Relaxed surfaces of Zn2LiAlS4 (I-4)

Miller indices refer to the conventional cell with roughly a = 5.5 Å, c = 10.7 Å. A slab's termination, or an adsorbate's site, needn't be the most stable one. Unless it was free, the lattice is the bulk crystal's, which may come from another functional.

A (110) slab (6 Al, 6 Li, 24 S and 12 Zn atoms), relaxed in r2SCAN:
48
Lattice="7.5875 0 0 0 10.8398 0 0 0 25.4999" pbc="T T F"
S 1.83 1.226 6.794
S 5.719 1.317 6.981
Al 0.014 0.367 7.589
Zn 3.739 0.362 7.584
S 3.8 4.194 8.724
Li 1.939 2.838 8.772
Zn 5.642 2.957 8.864
S 7.584 4.129 8.915
S 7.496 9.431 8.927
Li 5.629 7.882 8.963
S 3.794 9.446 9.069
Zn 1.836 8.377 9.462
S 5.631 1.292 10.736
Zn 3.827 5.233 10.693
S 1.944 1.234 10.8
Al 7.569 5.295 10.763
S 1.853 6.637 10.847
S 5.741 6.645 10.93
Zn 7.533 0 11.002
Al 3.829 10.807 10.958
Zn 1.895 2.622 12.704
Li 5.682 2.624 12.693
S 0.029 4.024 12.67
S 3.831 9.453 12.743
S 3.757 4.033 12.757
Li 1.905 8.044 12.807
Zn 5.692 8.042 12.796
S 7.558 9.444 12.83
Zn 0.055 5.419 14.498
Al 3.758 5.387 14.542
S 1.847 1.225 14.57
S 5.735 1.217 14.653
S 5.643 6.654 14.7
Al 0.019 10.715 14.737
S 1.956 6.711 14.764
Zn 3.76 10.653 14.807
Zn 5.751 2.958 16.038
S 3.794 4.026 16.431
Li 1.959 2.462 16.537
S 0.091 4.011 16.573
Zn 1.946 8.377 16.636
S 0.004 9.549 16.585
Li 5.648 8.258 16.728
S 3.788 9.614 16.776
Zn 3.848 5.781 17.916
Al 7.573 5.787 17.911
S 1.868 6.737 18.519
S 5.757 6.646 18.705
